Relaxed structures from a DFT study of an O vacancy in amorphous In-Ga-Zn oxide (In:Ga:Zn = 10:1:1)

They can include metastable forms and reference structures, such as a clean host or a free molecule. Learned potentials proposed many of the starting structures, and made any amorphous part.

A periodic cell (Ga6In60O104Zn6, charge +2), relaxed in HSE06:
176
Lattice="13.2396 0 0 0 13.2396 0 0 0 13.2396" pbc="T T T"
In 5.102 2.817 0.01
In 11.74 10.682 0.029
Zn 9 12.198 0.338
In 8.357 3.475 0.489
O 4.861 7.805 0.478
In 6.062 9.741 0.465
O 9.368 1.665 0.621
O 1.04 3.557 0.605
In 0.719 7.923 0.628
O 6.908 11.76 0.604
O 11.384 12.61 0.652
O 6.029 1.092 0.754
O 7.942 5.712 0.814
In 2.075 11.463 0.794
In 5.965 6.029 1.08
O 2.394 6.673 1.14
O 3.383 2.664 1.189
In 9.343 8.544 1.224
O 1.528 0.364 1.269
In 11.128 5.239 1.305
O 6.412 3.709 1.438
O 2.209 9.421 1.495
O 7.358 8.549 1.567
O 3.843 12.412 1.581
O 12.014 1.809 1.733
In 3.107 4.748 1.701
O 0.164 11.071 1.653
In 12.85 13.099 2.084
O 9.583 3.954 2.221
In 7.034 0.013 2.276
O 5.056 9.994 2.33
O 10.163 6.808 2.351
In 3.732 8.13 2.375
O 9.04 12.618 2.375
In 0.219 3.213 2.462
O 10.632 9.609 2.48
In 3.064 1.148 2.649
In 9.912 1.808 2.616
O 13.215 7.893 2.676
O 4.726 5.863 2.761
O 12.221 4.736 3.051
Ga 6.418 2.998 3.161
In 0.971 9.721 3.236
Ga 4.358 11.539 3.178
O 7.787 1.754 3.263
O 1.819 4.751 3.32
In 8.711 5.497 3.332
Zn 6.6 8.926 3.331
In 9.555 10.987 3.532
O 4.854 2.152 3.598
In 11.349 7.986 3.619
O 1.482 2.137 3.711
O 5.91 12.405 3.891
O 2.862 10.679 3.951
In 0.938 6.481 4.096
O 7.695 7.135 4.058
O 2.263 8.066 4.116
O 0.115 12.997 4.054
O 4.964 8.154 4.187
O 6.992 4.414 4.277
O 7.871 10.047 4.332
O 3.339 13.136 4.334
O 10.863 1.614 4.403
In 5.67 6.214 4.697
O 12.282 6.714 5.038
O 0.205 10.391 5.046
In 2.038 3.621 5.14
O 10.62 11.773 5.072
In 11.672 4.689 5.224
O 9.633 4.849 5.163
In 1.639 12.048 5.186
In 4.934 0.941 5.261
In 12.845 1.321 5.255
O 10.469 8.808 5.328
In 3.52 9.235 5.401
O 13.145 3.311 5.642
In 9.913 0.379 5.742
In 6.902 11.365 5.671
In 8.425 8.169 5.754
In 8.1 3.704 6.048
O 4.358 5.06 6.023
O 1.497 5.504 5.96
O 5.169 10.342 6.214
In 11.642 10.396 6.21
O 3.287 2.292 6.261
O 8.127 12.863 6.256
O 6.325 2.451 6.39
O 6.523 7.163 6.434
O 0.979 0.258 6.696
Zn 11.605 7.476 6.814
O 2.557 10.861 6.753
O 9.159 2.109 6.884
O 5.587 13.02 6.86
O 11.633 0.653 6.967
In 3.009 6.238 7.101
O 7.718 9.732 7.053
O 3.763 8.091 7.158
In 4.785 3.473 7.349
O 11.627 5.498 7.428
O 9.618 7.497 7.519
O 12.704 9.018 7.458
In 5.78 8.842 7.611
In 7.349 0.978 7.657
In 4.269 11.608 7.75
In 2.361 1.231 7.936
O 7.91 4.741 7.887
Zn 1.292 9.963 7.905
Zn 6.586 6.117 8.047
O 10.613 10.787 8.206
Ga 12.902 13.146 8.169
In 10.612 1.933 8.509
In 9.737 5.581 8.468
In 13.169 4.782 8.586
In 9.026 9.313 8.62
O 12.752 2.796 8.774
O 1.906 5.623 8.839
O 0.157 11.417 8.783
O 3.466 2.721 8.9
O 5.157 4.942 8.873
O 3.629 13.151 8.935
O 6.975 7.833 9.043
O 5.188 10.32 9.134
O 8.86 0.584 9.172
O 6.409 1.986 9.321
O 0.957 0.659 9.412
In 12.089 9.714 9.446
O 10.002 3.64 9.457
O 2.147 9.245 9.488
O 11.633 0.378 9.582
In 10.122 12.185 9.973
O 12.895 7.862 10.081
O 8.425 10.846 10.08
In 4.596 1.204 10.249
In 6.508 3.934 10.229
In 1.639 7.373 10.245
O 10.303 8.827 10.232
In 3.115 4.236 10.294
Ga 13.202 1.973 10.438
O 10.065 6.001 10.51
O 12.546 5.113 10.585
In 6.422 10.978 10.657
In 6.078 7.617 10.848
In 0.487 12.24 10.81
In 7.91 1.055 11.001
Ga 10.886 4.224 10.978
O 4.098 7.67 11.006
O 1.473 3.026 11.132
O 11.901 11.171 11.113
O 6.176 13.045 11.073
O 4.748 3.226 11.23
O 6.899 5.759 11.203
In 3.168 9.759 11.217
O 2.257 5.695 11.527
In 11.509 7.384 11.524
O 11.774 2.67 11.556
Zn 9.056 9.497 11.603
O 7.537 2.932 11.815
O 7.033 9.198 11.802
O 9.486 13.167 11.828
O 0.156 0.725 11.98
O 1.915 11.307 11.975
O 3.7 0.879 12.149
In 8.695 6.037 12.114
In 0.509 4.674 12.222
O 2.015 8.219 12.207
O 4.785 10.746 12.171
O 9.701 7.705 12.638
O 10.094 4.519 12.735
Ga 3.421 6.872 12.686
In 11.177 1.153 12.84
In 1.869 1.726 12.897
O 12.334 8.787 12.961
In 5.104 12.745 13.031
O 4.375 5.148 13.238
O 12.556 6.11 13.232
O 9.623 10.37 13.238

A periodic cell (Ga6In60O104Zn6, charge +2), relaxed in r2SCAN:
176
Lattice="13.2396 0 0 0 13.2396 0 0 0 13.2396" pbc="T T T"
O 4.378 5.123 0
In 11.694 10.624 0.129
O 4.846 7.801 0.444
Zn 9.06 12.166 0.41
O 9.392 1.644 0.545
In 8.363 3.459 0.464
In 6.044 9.732 0.465
O 6.191 1.122 0.595
In 0.725 7.919 0.629
O 6.912 11.75 0.608
O 1.063 3.62 0.695
O 11.328 12.58 0.704
O 7.968 5.676 0.766
In 2.093 11.443 0.821
In 5.982 6.037 1.071
O 2.389 6.671 1.144
O 3.391 2.628 1.198
In 9.293 8.487 1.21
O 1.525 0.328 1.327
In 11.134 5.21 1.284
O 6.417 3.71 1.44
O 2.215 9.403 1.51
O 7.295 8.449 1.552
O 3.883 12.432 1.597
O 12.025 1.807 1.719
In 3.054 4.728 1.685
O 0.151 11.045 1.669
In 12.827 13.073 2.116
O 9.591 3.923 2.209
O 10.149 6.786 2.34
O 5.043 9.975 2.34
In 7.027 13.235 2.259
In 3.723 8.086 2.398
O 10.657 9.614 2.379
O 9.053 12.608 2.419
In 0.212 3.212 2.544
In 9.921 1.76 2.575
In 3.055 1.128 2.688
O 4.703 5.884 2.743
O 13.22 7.862 2.679
O 12.202 4.758 3.074
O 7.794 1.737 3.241
Ga 6.413 2.975 3.155
Ga 4.352 11.525 3.2
In 8.702 5.468 3.325
Zn 6.563 8.896 3.325
In 0.965 9.702 3.256
O 1.836 4.773 3.385
O 4.852 2.112 3.565
In 11.343 7.995 3.588
In 9.572 10.916 3.564
O 1.51 2.142 3.766
O 5.905 12.402 3.892
O 7.663 7.116 4.021
O 2.841 10.67 3.952
O 0.098 13.012 4.085
In 0.916 6.473 4.185
O 2.246 8.051 4.153
O 4.95 8.144 4.225
O 6.977 4.402 4.255
O 7.824 10.032 4.298
O 10.857 1.691 4.405
O 3.325 13.106 4.371
In 5.64 6.178 4.694
O 10.672 11.817 5.027
O 12.228 6.733 5.051
O 0.179 10.375 5.063
In 2.117 3.654 5.192
In 11.63 4.669 5.227
O 9.579 4.871 5.223
O 10.378 8.929 5.196
In 1.609 12.049 5.22
In 4.885 0.953 5.293
In 12.837 1.338 5.306
In 3.487 9.227 5.435
O 13.156 3.341 5.634
In 9.871 0.392 5.672
In 8.405 8.159 5.708
In 6.866 11.359 5.663
O 4.333 4.943 5.979
In 8.032 3.691 6.056
O 1.482 5.506 6.108
O 5.122 10.357 6.235
In 11.604 10.398 6.219
O 3.272 2.256 6.313
O 6.301 2.412 6.272
O 8.17 12.773 6.328
O 6.525 7.12 6.436
O 0.902 0.239 6.748
Zn 11.663 7.432 6.849
O 2.511 10.831 6.76
O 9.055 2.064 6.871
O 5.589 12.977 6.856
O 11.562 0.681 6.992
O 7.689 9.709 7.025
In 3.135 6.174 7.184
O 3.782 8.079 7.195
In 4.819 3.374 7.434
O 11.692 5.472 7.395
O 9.654 7.464 7.444
O 12.677 8.985 7.443
In 7.269 0.922 7.648
In 5.758 8.851 7.617
In 4.186 11.653 7.774
Zn 1.234 9.944 7.887
In 2.112 1.442 8.024
O 7.875 4.673 8.006
Zn 6.597 6.129 8.065
O 10.558 10.74 8.194
Ga 12.831 13.089 8.194
In 0.093 4.766 8.44
In 9.782 5.542 8.391
In 10.385 1.76 8.522
In 8.975 9.242 8.609
O 0.306 2.753 8.662
O 5.096 5.031 8.837
O 0.071 11.354 8.768
O 3.522 0.019 8.861
O 2.002 5.686 8.907
O 6.166 2.131 9.035
O 3.401 2.794 8.956
O 7.022 7.865 9.043
O 5.095 10.322 9.17
O 8.7 0.583 9.274
O 10.293 3.629 9.267
In 12.054 9.677 9.446
O 0.883 0.497 9.532
O 2.087 9.283 9.484
O 11.534 0.331 9.568
In 10.076 12.104 9.993
In 6.568 3.934 10.115
O 12.872 7.825 10.057
O 8.386 10.805 10.065
In 4.529 1.245 10.207
In 1.637 7.386 10.247
O 10.263 8.774 10.223
In 3.18 4.313 10.339
Ga 0.121 1.987 10.451
O 12.66 5.036 10.491
O 10.104 5.932 10.452
In 6.397 10.985 10.648
In 6.075 7.605 10.847
Ga 10.984 4.212 10.9
In 0.432 12.17 10.885
O 4.083 7.664 10.96
O 6.15 13.086 11.014
In 7.93 0.979 11.239
O 4.832 3.243 11.205
O 6.899 5.74 11.159
In 3.191 9.781 11.166
O 11.844 11.121 11.154
O 1.57 2.99 11.257
O 11.832 2.62 11.424
In 11.51 7.359 11.527
O 2.258 5.712 11.585
Zn 9.028 9.454 11.595
O 7.665 2.972 11.691
O 7.019 9.191 11.808
O 9.53 13.067 11.87
O 1.94 11.306 11.997
O 0.137 0.699 12.076
In 8.72 5.964 12.051
O 3.711 0.901 12.16
In 0.529 4.655 12.23
O 2.024 8.251 12.205
O 4.789 10.766 12.174
O 9.687 7.657 12.613
O 10.159 4.464 12.683
Ga 3.414 6.891 12.685
In 11.258 1.12 12.806
In 1.881 1.71 12.977
O 12.33 8.762 12.955
In 5.105 12.765 13.015
In 5.093 2.841 13.233
O 12.549 6.099 13.194
O 9.564 10.32 13.235

A periodic cell (Ga6In60O104Zn6, charge +2), relaxed in HSE06:
176
Lattice="13.2396 0 0 0 13.2396 0 0 0 13.2396" pbc="T T T"
In 5.074 2.798 0.035
O 4.36 5.119 0.021
In 11.692 10.649 0.091
Zn 8.982 12.174 0.334
In 8.357 3.448 0.458
O 4.853 7.776 0.475
In 6.045 9.709 0.454
O 9.405 1.658 0.583
In 0.726 7.934 0.642
O 6.887 11.729 0.607
O 6.083 1.082 0.702
O 1.056 3.602 0.665
O 7.935 5.656 0.72
O 11.361 12.591 0.665
In 2.068 11.453 0.827
In 5.971 6.003 1.078
O 3.375 2.638 1.229
O 2.386 6.671 1.154
In 9.306 8.491 1.195
O 1.525 0.34 1.327
In 11.114 5.213 1.272
O 6.414 3.685 1.445
O 2.205 9.413 1.518
O 7.324 8.48 1.55
O 3.847 12.408 1.594
O 12.016 1.798 1.723
In 3.07 4.737 1.713
O 0.149 11.061 1.684
In 12.829 13.087 2.105
O 9.562 3.938 2.204
O 10.142 6.779 2.332
O 5.039 9.951 2.314
In 7.016 13.226 2.276
In 3.727 8.098 2.389
O 10.613 9.592 2.418
O 9.025 12.591 2.367
In 0.193 3.204 2.492
In 9.91 1.787 2.586
In 3.048 1.133 2.701
O 13.218 7.898 2.686
O 4.724 5.868 2.76
O 12.179 4.724 3.038
O 7.791 1.724 3.25
Ga 6.422 2.967 3.166
Ga 4.365 11.497 3.161
Zn 6.585 8.896 3.316
In 0.97 9.728 3.262
O 1.811 4.788 3.365
In 8.719 5.458 3.358
In 9.544 10.949 3.517
O 4.859 2.124 3.612
In 11.333 7.981 3.577
O 1.48 2.161 3.725
O 5.888 12.362 3.867
O 7.687 7.101 4.046
O 2.855 10.704 3.956
In 0.93 6.505 4.138
O 2.256 8.078 4.148
O 0.1 13.019 4.077
O 4.957 8.154 4.206
O 6.987 4.386 4.287
O 7.851 10.022 4.304
O 10.836 1.609 4.391
O 3.295 13.165 4.405
In 5.664 6.21 4.701
O 12.251 6.716 5.009
O 10.614 11.761 5.043
O 0.191 10.406 5.062
In 2.004 3.647 5.162
In 11.654 4.689 5.208
O 9.613 4.831 5.203
In 1.613 12.073 5.229
In 4.83 1.001 5.338
In 12.802 1.314 5.298
O 10.442 8.827 5.267
In 3.512 9.265 5.411
O 13.111 3.311 5.626
In 6.863 11.351 5.631
In 9.86 0.353 5.684
In 8.418 8.161 5.728
O 4.328 5.078 6.003
O 1.45 5.519 6.038
In 8.051 3.697 6.075
O 5.139 10.373 6.229
In 11.616 10.382 6.207
O 8.102 12.817 6.247
O 3.216 2.349 6.311
O 6.26 2.47 6.414
O 6.532 7.147 6.442
O 0.905 0.267 6.757
Zn 11.634 7.463 6.794
O 2.527 10.863 6.763
O 9.046 2.049 6.857
O 5.56 13.022 6.85
O 11.558 0.654 6.981
O 7.707 9.714 7.023
In 3.025 6.273 7.106
O 3.769 8.123 7.164
In 4.74 3.515 7.368
O 11.72 5.498 7.393
O 12.693 8.992 7.443
O 9.64 7.468 7.476
In 7.259 0.927 7.636
In 5.769 8.865 7.604
In 4.202 11.671 7.77
O 7.96 4.71 7.947
Zn 1.271 9.964 7.918
In 2.128 1.462 8.042
Zn 6.658 6.131 8.068
O 10.575 10.737 8.194
Ga 12.85 13.088 8.197
In 9.828 5.549 8.4
In 10.396 1.751 8.493
In 0.068 4.77 8.48
In 8.988 9.261 8.608
O 0.375 2.777 8.683
O 0.087 11.356 8.79
O 3.538 0.038 8.855
O 5.207 4.969 8.861
O 1.999 5.694 8.868
O 3.498 2.778 8.951
O 6.992 7.88 9.041
O 5.149 10.356 9.119
O 8.768 0.499 9.17
O 10.363 3.617 9.242
O 6.401 1.946 9.334
In 12.056 9.673 9.431
O 0.896 0.503 9.531
O 2.129 9.256 9.503
O 11.553 0.339 9.552
In 10.088 12.112 9.998
O 12.89 7.847 10.098
O 8.398 10.796 10.075
In 4.551 1.203 10.235
In 6.525 3.908 10.195
In 1.644 7.372 10.248
O 10.276 8.773 10.218
In 3.153 4.257 10.347
Ga 0.121 1.979 10.463
O 12.676 5.017 10.51
O 10.132 5.915 10.461
In 6.397 10.95 10.649
In 6.076 7.59 10.838
Ga 10.995 4.198 10.905
In 0.427 12.185 10.886
In 7.859 1.008 11.022
O 4.098 7.663 11.007
O 6.937 5.749 11.123
O 11.844 11.132 11.138
O 6.137 13.011 11.064
In 3.156 9.757 11.225
O 1.575 2.986 11.26
O 4.798 3.222 11.254
O 11.823 2.601 11.425
In 11.515 7.381 11.543
O 2.272 5.698 11.555
Zn 9.03 9.453 11.588
O 7.666 2.951 11.725
O 7.011 9.175 11.8
O 9.46 13.134 11.823
In 8.734 5.954 12.044
O 1.897 11.284 12.014
O 0.149 0.706 12.066
O 3.709 0.878 12.172
In 0.545 4.673 12.239
O 2.014 8.214 12.217
O 4.769 10.729 12.175
O 9.688 7.649 12.61
O 10.163 4.461 12.685
Ga 3.421 6.87 12.699
In 11.214 1.126 12.802
In 1.881 1.703 12.976
O 12.322 8.776 12.989
In 5.099 12.73 13.029
O 12.546 6.101 13.194
O 9.579 10.33 13.225

A periodic cell (Ga6In60O104Zn6), relaxed in r2SCAN:
176
Lattice="13.2396 0 0 0 13.2396 0 0 0 13.2396" pbc="T T T"
O 12.783 6.144 0.016
O 9.739 10.249 0.035
In 8.434 3.65 0.44
In 6.215 9.679 0.379
O 9.334 1.716 0.48
O 0.891 3.355 0.487
O 4.949 7.877 0.513
Zn 9.139 12.082 0.477
In 0.855 7.924 0.56
In 2.14 11.44 0.649
O 7.072 11.735 0.636
O 6.091 1.072 0.728
O 7.996 5.821 0.721
O 11.385 12.554 0.715
O 3.408 2.78 0.999
In 6.047 6.111 1.086
O 2.531 6.691 1.1
O 1.538 0.33 1.16
In 11.099 5.56 1.237
O 6.464 3.779 1.395
In 9.448 8.506 1.356
O 3.922 12.323 1.363
O 2.288 9.446 1.459
O 0.231 11.05 1.543
O 11.97 1.724 1.736
In 3.243 4.799 1.676
O 7.457 8.648 1.684
In 12.921 13.041 2.125
O 9.595 4.007 2.228
In 7.042 0.004 2.294
O 5.14 10.04 2.305
In 3.029 1.3 2.416
In 0.111 3.261 2.371
In 3.796 8.184 2.355
O 9.084 12.673 2.446
In 9.868 1.819 2.542
O 0.015 7.848 2.55
O 10.613 9.71 2.599
O 10.228 6.901 2.658
O 4.794 5.876 2.77
O 12.197 4.825 3.009
Ga 6.423 3.046 3.096
Ga 4.357 11.594 3.058
O 1.799 4.686 3.171
In 1.02 9.743 3.18
O 7.777 1.785 3.252
Zn 6.596 9.072 3.392
O 4.792 2.304 3.472
In 8.809 5.502 3.465
O 1.327 2.047 3.59
In 9.465 11.02 3.643
In 11.543 8.229 3.803
O 5.871 12.46 3.901
O 3.357 13.188 3.869
In 0.943 6.468 3.972
O 2.298 8.065 4.042
O 2.878 10.708 3.955
O 7.68 7.112 4.118
O 0.167 12.747 4.12
O 5.001 8.193 4.202
O 10.829 1.548 4.346
O 7.007 4.391 4.289
O 7.846 10.037 4.562
In 5.737 6.251 4.672
O 12.855 9.771 4.677
In 4.905 0.931 5.048
In 1.913 3.554 5.024
O 12.358 6.705 5.099
In 12.808 1.23 5.173
In 11.663 4.717 5.21
In 2.011 12.272 5.219
O 9.605 4.756 5.291
O 10.467 11.75 5.266
In 3.512 9.197 5.412
O 13.076 3.264 5.572
O 10.396 8.697 5.565
In 9.818 0.432 5.747
O 1.645 5.488 5.795
In 8.382 8.141 5.863
In 7.991 3.567 6.032
O 7.899 13.045 6.049
In 6.985 11.247 6.111
O 3.217 2.456 6.167
O 4.746 5.109 6.233
O 6.245 2.17 6.275
In 11.59 10.365 6.273
O 5.157 10.27 6.366
O 6.539 7.229 6.514
O 3.782 13.109 6.459
O 0.92 0.265 6.622
O 2.421 10.683 6.648
O 11.576 0.67 6.935
Zn 11.565 7.43 6.865
O 9.098 2.071 6.991
In 3.063 6.075 7.121
O 3.692 7.992 7.153
O 7.681 9.631 7.34
In 4.792 3.246 7.396
O 11.503 5.504 7.467
O 12.643 9.003 7.511
Zn 6.148 5.833 7.726
O 9.468 7.453 7.715
In 7.35 0.874 7.837
In 2.488 1.038 7.804
In 5.644 8.716 7.807
In 4.161 11.568 7.809
O 7.681 4.648 7.865
Zn 1.235 9.845 7.851
O 6.296 12.273 8.123
Ga 12.867 13.16 8.102
O 10.626 10.801 8.331
In 9.542 5.53 8.537
In 10.569 1.978 8.58
In 13.061 4.856 8.657
In 9.169 9.304 8.749
O 0.178 11.425 8.687
O 12.592 2.863 8.776
O 1.826 5.594 8.808
O 3.374 2.577 8.88
O 4.859 4.916 8.902
O 6.141 2.172 9.008
O 3.503 12.956 9.229
O 0.931 0.704 9.288
O 4.847 10.178 9.307
O 8.837 0.662 9.413
O 11.628 0.393 9.54
O 2.068 9.258 9.472
O 9.816 3.661 9.553
In 12.205 9.706 9.561
O 12.918 7.741 9.974
In 10.182 12.194 10.032
In 6.538 3.916 10.128
In 6.39 11.396 10.089
In 4.549 1.222 10.236
In 3.123 4.233 10.185
In 1.697 7.379 10.248
O 8.39 10.817 10.186
In 6.248 7.61 10.323
Ga 13.151 1.951 10.364
O 10.376 8.875 10.443
O 10.047 6.089 10.535
O 12.467 5.114 10.672
In 0.736 12.238 10.662
O 7.108 5.75 10.801
O 1.436 3.032 11.023
Ga 10.8 4.233 11.043
O 4.305 7.646 10.977
In 3.458 9.74 11.015
O 6.261 0.022 11.083
O 12.06 11.238 11.091
O 4.746 3.236 11.169
In 8.1 1.056 11.425
O 11.67 2.583 11.46
O 2.322 5.691 11.498
In 11.639 7.297 11.544
Zn 8.989 9.602 11.657
O 2.171 11.298 11.823
O 0.182 0.674 11.884
O 7.405 2.942 11.874
O 7.478 8.374 11.927
O 9.623 13 11.942
O 5.198 10.696 11.997
In 8.631 6.438 12.063
O 3.75 0.865 12.168
In 0.58 4.661 12.204
O 2.211 8.259 12.156
Ga 3.587 6.9 12.613
O 12.592 8.858 12.731
In 1.882 1.696 12.757
O 10.137 4.559 12.756
In 11.283 1.117 12.877
In 5.233 12.683 12.954
O 10.228 7.283 13.132
In 5.233 2.826 13.154
O 4.515 5.22 13.179
In 11.862 10.674 13.204

A periodic cell (Ga6In60O104Zn6), relaxed in HSE06:
176
Lattice="13.2396 0 0 0 13.2396 0 0 0 13.2396" pbc="T T T"
O 12.777 6.146 0.009
O 9.751 10.254 0.035
In 8.426 3.641 0.417
In 6.193 9.691 0.404
O 9.345 1.727 0.534
O 0.883 3.354 0.469
Zn 9.121 12.079 0.463
O 7.937 5.785 0.608
In 0.85 7.926 0.577
O 4.956 7.877 0.554
In 2.123 11.439 0.632
O 7.049 11.734 0.61
O 6.059 1.056 0.722
O 11.414 12.576 0.689
O 3.398 2.809 1.038
In 6.028 6.089 1.087
O 2.537 6.715 1.129
O 1.557 0.352 1.168
In 11.079 5.551 1.22
In 9.453 8.508 1.349
O 3.909 12.266 1.317
O 6.457 3.751 1.382
O 2.267 9.46 1.466
O 0.234 11.077 1.548
O 11.976 1.732 1.748
In 3.247 4.827 1.708
O 7.473 8.682 1.683
In 12.935 13.065 2.111
O 9.532 4.027 2.223
In 7.055 0.014 2.26
In 0.116 3.271 2.348
O 5.138 10.039 2.32
In 3.009 1.346 2.449
In 3.788 8.227 2.355
O 9.056 12.618 2.433
In 9.87 1.877 2.567
O 10.222 6.888 2.644
O 0.029 7.854 2.567
O 10.572 9.684 2.632
O 4.833 5.82 2.789
O 12.138 4.769 2.969
Ga 4.347 11.607 3.026
Ga 6.432 3.053 3.098
O 7.775 1.778 3.238
O 1.774 4.723 3.174
In 1.013 9.764 3.185
Zn 6.603 9.064 3.403
O 4.807 2.307 3.501
In 8.825 5.501 3.5
O 1.333 2.095 3.584
In 9.435 11.007 3.651
In 11.54 8.213 3.792
O 5.866 12.483 3.832
O 3.366 13.199 3.843
In 0.983 6.513 3.992
O 2.306 8.112 4.046
O 2.878 10.729 3.957
O 7.691 7.093 4.147
O 0.194 12.788 4.104
O 4.995 8.176 4.187
O 10.815 1.487 4.342
O 7.026 4.377 4.308
O 7.842 10.023 4.598
In 5.743 6.249 4.686
O 12.829 9.771 4.657
In 4.974 0.888 5.011
In 1.882 3.581 5.031
O 12.376 6.687 5.069
In 12.795 1.224 5.179
In 11.678 4.718 5.165
In 2.035 12.303 5.214
O 9.639 4.71 5.273
O 10.424 11.704 5.294
In 3.536 9.225 5.405
O 13.057 3.258 5.552
O 10.405 8.637 5.579
In 9.816 0.399 5.759
O 1.665 5.515 5.786
In 8.38 8.123 5.895
In 8.011 3.554 6.036
O 7.886 13.035 6.046
O 3.141 2.525 6.232
O 4.748 5.121 6.249
In 7.033 11.218 6.178
O 6.232 2.163 6.293
In 11.572 10.324 6.262
O 5.179 10.278 6.378
O 3.803 13.151 6.433
O 6.527 7.238 6.521
O 0.93 0.266 6.621
O 2.443 10.711 6.647
O 11.584 0.65 6.923
Zn 11.598 7.416 6.857
O 9.104 2.048 6.985
In 3.065 6.083 7.125
O 3.692 7.994 7.12
In 4.777 3.248 7.388
O 7.692 9.609 7.372
O 11.527 5.52 7.481
O 12.651 9.012 7.512
Zn 6.179 5.814 7.726
O 9.446 7.448 7.748
In 7.342 0.881 7.829
In 2.487 1.063 7.799
O 7.732 4.663 7.815
In 5.619 8.71 7.817
In 4.184 11.605 7.786
Zn 1.265 9.866 7.867
O 6.319 12.271 8.128
Ga 12.878 13.154 8.1
O 10.621 10.784 8.345
In 10.581 1.97 8.572
In 9.562 5.532 8.553
In 13.062 4.831 8.662
O 0.182 11.418 8.706
O 12.606 2.845 8.773
O 1.819 5.592 8.798
In 9.172 9.294 8.77
O 3.396 2.574 8.904
O 4.868 4.896 8.904
O 6.162 2.171 9.035
O 3.527 12.993 9.187
O 0.932 0.696 9.283
O 4.828 10.214 9.3
O 8.839 0.648 9.383
O 11.618 0.374 9.516
O 9.871 3.665 9.534
O 2.101 9.207 9.462
In 12.189 9.71 9.552
O 12.912 7.779 10.029
In 10.179 12.195 10.037
In 6.384 11.381 10.087
In 4.548 1.229 10.238
In 6.506 3.914 10.159
In 3.125 4.228 10.187
O 8.384 10.822 10.19
In 1.673 7.37 10.267
In 6.231 7.617 10.318
Ga 13.167 1.95 10.37
O 10.371 8.875 10.454
O 10.075 6.075 10.555
O 12.492 5.091 10.668
O 7.15 5.762 10.687
In 0.715 12.241 10.667
O 1.444 3.035 11.029
O 4.32 7.668 11.026
In 3.454 9.732 11.008
O 6.242 0.002 11.07
Ga 10.823 4.225 11.05
O 12.053 11.231 11.088
O 4.747 3.245 11.203
In 8.071 1.044 11.345
O 11.668 2.554 11.454
O 2.324 5.691 11.482
In 11.631 7.321 11.578
Zn 8.982 9.607 11.663
O 7.443 2.923 11.845
O 2.148 11.284 11.81
O 0.207 0.673 11.874
O 7.485 8.358 11.891
O 9.593 13.03 11.931
In 8.618 6.451 12.016
O 5.189 10.679 12
O 3.752 0.888 12.169
In 0.593 4.673 12.203
O 2.194 8.246 12.166
Ga 3.582 6.914 12.635
In 1.878 1.696 12.759
O 10.167 4.522 12.77
O 12.563 8.861 12.801
In 11.247 1.145 12.9
In 5.221 12.672 12.943
O 10.197 7.269 13.131
In 5.198 2.798 13.181
O 4.483 5.24 13.197
In 11.861 10.696 13.197
